Relaxed structures: Fm-3m ThSe(100) on Fm-3m Cu(100)

5 cells of ThSe(100) on 13 of Cu(100), with [031] along [015]; the film is strained by −2.9% and −2.9% in the plane and +1.4% along its normal. The learned potential PET-MAD placed the film on the substrate, for up to three pairs of terminations. DFT then relaxed up to 6 Å on each side of the interface, with the rest of the substrate held and the rest of the film rigid, and the same atoms of each slab alone.

The interface (91 Cu, 20 Se and 20 Th atoms), relaxed in r2SCAN+rVV10:
131
Lattice="-7.5718 -5.0479 0 5.0479 -7.5718 0 0 0 35.84" pbc="T T F"
Cu -2.524 -10.097 6.635
Cu 0 -10.097 6.635
Cu -5.048 -7.573 6.635
Cu -2.524 -7.573 6.635
Cu 0 -7.573 6.635
Cu 2.524 -7.573 6.635
Cu -5.048 -5.049 6.635
Cu -2.524 -5.049 6.635
Cu 0 -5.049 6.635
Cu 2.524 -5.049 6.635
Cu -2.524 -2.525 6.635
Cu 0 -2.525 6.635
Cu 0 -0.001 6.635
Cu -1.263 -11.359 8.353
Cu -3.787 -8.835 8.353
Cu -1.263 -8.835 8.353
Cu 1.261 -8.835 8.353
Cu -6.31 -6.311 8.353
Cu -3.787 -6.311 8.353
Cu -1.263 -6.311 8.353
Cu 1.261 -6.311 8.353
Cu 3.785 -6.311 8.353
Cu -3.787 -3.787 8.353
Cu -1.263 -3.787 8.353
Cu 1.261 -3.787 8.353
Cu -1.263 -1.263 8.353
Cu -2.523 -10.095 10.131
Cu 0.001 -10.095 10.131
Cu -5.047 -7.571 10.131
Cu -2.523 -7.571 10.131
Cu 0.001 -7.571 10.131
Cu 2.525 -7.571 10.131
Cu -7.571 -5.047 10.131
Cu -5.047 -5.047 10.131
Cu -2.523 -5.047 10.131
Cu 0.001 -5.047 10.131
Cu 2.525 -5.047 10.131
Cu -2.523 -2.523 10.131
Cu 0.001 -2.523 10.131
Cu -1.262 -11.358 11.885
Cu -3.786 -8.834 11.885
Cu -1.262 -8.834 11.885
Cu 1.262 -8.834 11.885
Cu -6.31 -6.31 11.885
Cu -3.786 -6.31 11.885
Cu -1.262 -6.31 11.885
Cu 1.262 -6.31 11.885
Cu 3.786 -6.31 11.885
Cu -3.786 -3.786 11.885
Cu -1.262 -3.786 11.885
Cu 1.262 -3.786 11.885
Cu -1.262 -1.262 11.885
Cu -2.521 -10.103 13.662
Cu -0.006 -10.098 13.661
Cu -5.047 -7.571 13.656
Cu -2.524 -7.572 13.657
Cu 0.004 -7.583 13.656
Cu 2.524 -7.572 13.657
Cu -2.535 -5.053 13.655
Cu -7.565 -5.046 13.661
Cu -5.049 -5.042 13.661
Cu -0.001 -5.048 13.652
Cu 2.536 -5.045 13.655
Cu -2.524 -2.523 13.656
Cu -0.005 -2.513 13.655
Cu 1.276 -8.855 15.438
Cu -3.763 -8.821 15.436
Cu -1.271 -8.848 15.422
Cu -6.299 -6.299 15.421
Cu -3.808 -6.325 15.437
Cu -1.257 -6.315 15.406
Cu 1.265 -6.306 15.404
Cu 3.799 -6.322 15.422
Cu -3.797 -3.777 15.42
Cu -1.269 -3.792 15.404
Cu 1.259 -3.782 15.401
Cu -1.276 -1.239 15.435
Cu -1.263 -11.358 15.473
Cu 0.007 -7.574 17.092
Cu -2.527 -5.058 17.092
Cu 2.526 -5.044 17.082
Cu -0.005 -2.523 17.081
Cu -2.535 -10.106 17.227
Cu -0.002 -10.089 17.218
Cu -5.056 -7.62 17.232
Cu 2.48 -7.561 17.225
Cu -2.516 -7.533 17.218
Cu -7.562 -5.061 17.225
Cu -5.04 -5.045 17.214
Cu -0.002 -5.041 17.234
Cu -2.479 -2.53 17.225
Se -1.977 -8.641 19.571
Se 3.574 -7.131 19.586
Se -5.514 -6.624 19.599
Se -3.491 -3.097 19.58
Se 0.043 -5.115 19.726
Th -1.223 -11.416 19.912
Th 0.801 -7.912 19.89
Th -2.753 -5.872 19.894
Th 2.84 -4.351 19.884
Th -0.72 -2.318 19.888
Th -1.986 -8.643 22.581
Th 3.569 -7.14 22.591
Th -5.504 -6.633 22.601
Th -3.487 -3.087 22.588
Th 0.04 -5.111 22.674
Se -1.221 -11.423 23.062
Se 0.79 -7.892 23.067
Se -2.737 -5.865 23.068
Se 2.82 -4.364 23.066
Se -0.71 -2.333 23.068
Se -1.981 -8.649 25.636
Se 3.572 -7.135 25.636
Se -5.514 -6.63 25.636
Se 0.038 -5.116 25.636
Se -3.495 -3.097 25.636
Th -1.224 -11.425 26.127
Th 0.795 -7.891 26.127
Th -2.738 -5.872 26.127
Th 2.814 -4.358 26.127
Th -0.719 -2.339 26.127
Th -1.988 -8.671 28.559
Th 3.564 -7.156 28.559
Th -5.522 -6.651 28.559
Th 0.031 -5.137 28.559
Th -3.503 -3.118 28.559
Se -1.232 -11.446 29.28
Se 0.787 -7.912 29.28
Se -2.746 -5.893 29.28
Se 2.806 -4.379 29.28
Se -0.727 -2.36 29.28

The strained slab of Fm-3m ThSe(100) alone (20 Se and 20 Th atoms), relaxed in r2SCAN+rVV10:
40
Lattice="-7.5718 -5.0479 0 5.0479 -7.5718 0 0 0 23.04" pbc="T T F"
Se -1.972 -8.606 6.596
Se 3.581 -7.092 6.596
Se -5.506 -6.587 6.596
Se 0.047 -5.073 6.596
Se -3.486 -3.053 6.596
Th -1.215 -11.382 7.34
Th 0.804 -7.849 7.34
Th -2.729 -5.83 7.34
Th 2.823 -4.315 7.34
Th -0.71 -2.296 7.34
Th -1.973 -8.606 9.801
Th 3.58 -7.092 9.801
Th -5.506 -6.587 9.801
Th 0.047 -5.072 9.801
Th -3.487 -3.053 9.801
Se -1.215 -11.382 10.341
Se 0.804 -7.848 10.341
Se -2.73 -5.829 10.341
Se 2.823 -4.315 10.341
Se -0.711 -2.296 10.341
Se -1.973 -8.605 12.859
Se 3.58 -7.091 12.859
Se -5.506 -6.586 12.859
Se 0.046 -5.072 12.859
Se -3.487 -3.052 12.859
Th -1.216 -11.381 13.35
Th 0.803 -7.847 13.35
Th -2.73 -5.828 13.35
Th 2.822 -4.314 13.35
Th -0.711 -2.294 13.35
Th -1.98 -8.626 15.782
Th 3.572 -7.112 15.782
Th -5.514 -6.607 15.782
Th 0.039 -5.093 15.782
Th -3.495 -3.074 15.782
Se -1.224 -11.401 16.503
Se 0.795 -7.868 16.503
Se -2.738 -5.849 16.503
Se 2.814 -4.334 16.503
Se -0.719 -2.315 16.503
